Relaxed structures: Im-3m Mo(110) on P-31m Ta2N(10-10)

11 cells of Mo(110) on 3 of Ta2N(10-10), with [1-13] along [1-210]; the film is strained by +1.1% and +0.0% in the plane and −0.4% along its normal. The learned potential PET-MAD placed the film on the substrate, for up to three pairs of terminations. DFT then relaxed up to 6 Å on each side of the interface, with the rest of the substrate held and the rest of the film rigid, and the same atoms of each slab alone.

The interface (Mo66N27Ta54), relaxed in r2SCAN+rVV10:
147
Lattice="0 5.2791 0 -14.7696 0 0 0 0 38.4" pbc="T T F"
N -12.31 2.641 6.58
N -7.387 2.641 6.58
N -2.464 2.641 6.58
Ta -11.28 0.927 6.734
Ta -6.357 0.927 6.734
Ta -1.434 0.927 6.734
Ta -13.346 4.347 6.726
Ta -8.423 4.347 6.726
Ta -3.5 4.347 6.726
N -9.847 0.001 8.039
N -4.923 0.001 8.039
N 0 0.001 8.039
Ta -13.561 1.736 8.109
Ta -8.638 1.736 8.109
Ta -3.715 1.736 8.109
Ta -11.055 3.539 8.106
Ta -6.132 3.539 8.106
Ta -1.209 3.539 8.106
Ta -11.064 0.862 9.638
Ta -6.141 0.862 9.638
Ta -1.218 0.862 9.638
N -12.307 2.643 9.632
N -7.384 2.643 9.632
N -2.461 2.643 9.632
Ta -13.561 4.417 9.638
Ta -8.638 4.417 9.638
Ta -3.715 4.417 9.638
Ta -13.549 1.767 11.166
Ta -8.626 1.767 11.166
Ta -3.703 1.767 11.166
Ta -11.067 3.51 11.164
Ta -6.143 3.51 11.164
Ta -1.22 3.51 11.164
N -12.308 5.278 11.162
N -7.385 5.278 11.162
N -2.461 5.278 11.162
Ta -11.059 0.88 12.687
Ta -6.136 0.88 12.687
Ta -1.213 0.88 12.687
N -9.846 2.64 12.687
N -4.923 2.64 12.687
N 0 2.64 12.687
Ta -13.557 4.399 12.687
Ta -8.634 4.399 12.687
Ta -3.71 4.399 12.687
N -12.322 0.002 14.221
N -7.396 0.002 14.204
N -2.45 0 14.214
Ta -13.565 1.763 14.221
Ta -8.643 1.766 14.217
Ta -3.698 1.76 14.195
Ta -11.077 3.518 14.204
Ta -6.145 3.519 14.203
Ta -1.214 3.52 14.215
Ta -11.062 0.889 15.715
Ta -6.155 0.895 15.706
N -2.463 2.646 15.738
N -7.401 2.652 15.739
Ta -13.571 4.399 15.743
Ta -8.643 4.413 15.734
Ta -3.738 4.402 15.696
Ta -1.213 0.877 15.752
N -12.326 2.639 15.758
N -4.96 0.012 17.234
Ta -3.787 1.79 17.229
N -9.843 0.02 17.257
Ta -13.576 1.749 17.308
Ta -8.634 1.811 17.329
Ta -11.032 3.522 17.267
Ta -6.159 3.526 17.283
Ta -1.228 3.501 17.306
N -0.022 5.273 17.346
Ta -11.162 0.892 18.649
Ta -3.639 4.429 18.626
Ta -6.268 0.84 18.692
Ta -1.413 0.901 18.723
N -2.559 2.631 18.692
Ta -13.423 4.343 18.686
Ta -8.537 4.48 18.724
N -12.26 2.633 18.843
N -7.397 2.687 18.838
Mo -6.005 2.944 20.616
Mo -11.311 3.725 20.623
Mo -12.899 1.473 20.747
Mo -3.339 2.358 20.721
Mo -4.721 0.016 20.974
Mo -9.978 0.712 20.979
Mo -8.673 3.065 20.954
Mo -2.007 4.751 21.025
Mo -7.369 0.344 21.114
Mo -0.666 1.972 21.087
Mo -14.199 4.403 21.115
Mo -12.078 5.211 23.036
Mo -2.716 0.935 23.132
Mo -5.363 1.419 23.089
Mo -8.05 1.844 23.146
Mo -10.787 2.309 23.066
Mo -13.369 2.838 23.123
Mo -4.06 3.772 23.076
Mo -6.724 4.215 23.127
Mo -9.431 4.662 23.12
Mo -0.01 0.481 23.176
Mo -1.392 3.327 23.167
Mo -7.401 0.407 25.326
Mo -10.089 0.888 25.309
Mo -12.756 1.38 25.316
Mo -0.676 1.882 25.33
Mo -3.381 2.354 25.326
Mo -6.046 2.814 25.318
Mo -8.75 3.284 25.313
Mo -11.411 3.771 25.317
Mo -14.1 4.266 25.321
Mo -2.04 4.756 25.33
Mo -4.72 5.226 25.319
Mo -0.013 0.422 27.541
Mo -2.699 0.902 27.541
Mo -5.384 1.382 27.541
Mo -8.069 1.862 27.541
Mo -10.755 2.342 27.541
Mo -13.44 2.822 27.541
Mo -1.356 3.302 27.541
Mo -4.041 3.782 27.541
Mo -6.727 4.262 27.541
Mo -9.412 4.742 27.541
Mo -12.097 5.222 27.541
Mo -7.394 0.42 29.758
Mo -10.08 0.9 29.758
Mo -12.765 1.38 29.758
Mo -0.681 1.86 29.758
Mo -3.366 2.34 29.758
Mo -6.052 2.82 29.758
Mo -8.737 3.3 29.758
Mo -11.422 3.78 29.758
Mo -14.108 4.259 29.758
Mo -2.023 4.739 29.758
Mo -4.709 5.219 29.758
Mo -0.011 0.423 31.868
Mo -2.697 0.903 31.868
Mo -5.382 1.383 31.868
Mo -8.068 1.863 31.868
Mo -10.753 2.343 31.868
Mo -13.438 2.823 31.868
Mo -1.354 3.303 31.868
Mo -4.04 3.783 31.868
Mo -6.725 4.263 31.868
Mo -9.41 4.742 31.868
Mo -12.096 5.222 31.868

The strained slab of Im-3m Mo(110) alone (Mo66), relaxed in r2SCAN+rVV10:
66
Lattice="0 5.2791 0 -14.7696 0 0 0 0 24" pbc="T T F"
Mo -7.484 0.439 6.547
Mo -10.169 0.919 6.547
Mo -12.855 1.399 6.547
Mo -0.77 1.879 6.547
Mo -3.456 2.359 6.547
Mo -6.141 2.838 6.547
Mo -8.826 3.318 6.547
Mo -11.512 3.798 6.547
Mo -14.197 4.278 6.547
Mo -2.113 4.758 6.547
Mo -4.798 5.238 6.547
Mo -0.1 0.439 8.648
Mo -2.785 0.919 8.648
Mo -5.47 1.399 8.648
Mo -8.156 1.879 8.648
Mo -10.841 2.359 8.648
Mo -13.527 2.839 8.648
Mo -1.442 3.318 8.648
Mo -4.128 3.798 8.648
Mo -6.813 4.278 8.648
Mo -9.498 4.758 8.648
Mo -12.184 5.238 8.648
Mo -7.484 0.439 10.874
Mo -10.17 0.919 10.874
Mo -12.855 1.399 10.874
Mo -0.771 1.879 10.874
Mo -3.456 2.359 10.874
Mo -6.142 2.839 10.874
Mo -8.827 3.319 10.874
Mo -11.512 3.799 10.874
Mo -14.198 4.279 10.874
Mo -2.114 4.758 10.874
Mo -4.799 5.239 10.874
Mo -0.101 0.44 13.101
Mo -2.786 0.92 13.101
Mo -5.471 1.4 13.101
Mo -8.157 1.88 13.101
Mo -10.842 2.36 13.101
Mo -13.528 2.84 13.101
Mo -1.443 3.319 13.101
Mo -4.129 3.799 13.101
Mo -6.814 4.279 13.101
Mo -9.499 4.759 13.101
Mo -12.185 5.239 13.101
Mo -7.482 0.437 15.318
Mo -10.167 0.917 15.318
Mo -12.852 1.397 15.318
Mo -0.768 1.877 15.318
Mo -3.454 2.357 15.318
Mo -6.139 2.837 15.318
Mo -8.824 3.317 15.318
Mo -11.51 3.797 15.318
Mo -14.195 4.277 15.318
Mo -2.111 4.757 15.318
Mo -4.796 5.237 15.318
Mo -0.099 0.441 17.427
Mo -2.784 0.92 17.427
Mo -5.47 1.401 17.427
Mo -8.155 1.88 17.427
Mo -10.84 2.36 17.427
Mo -13.526 2.84 17.427
Mo -1.442 3.32 17.427
Mo -4.127 3.8 17.427
Mo -6.812 4.28 17.427
Mo -9.498 4.76 17.427
Mo -12.183 5.24 17.427
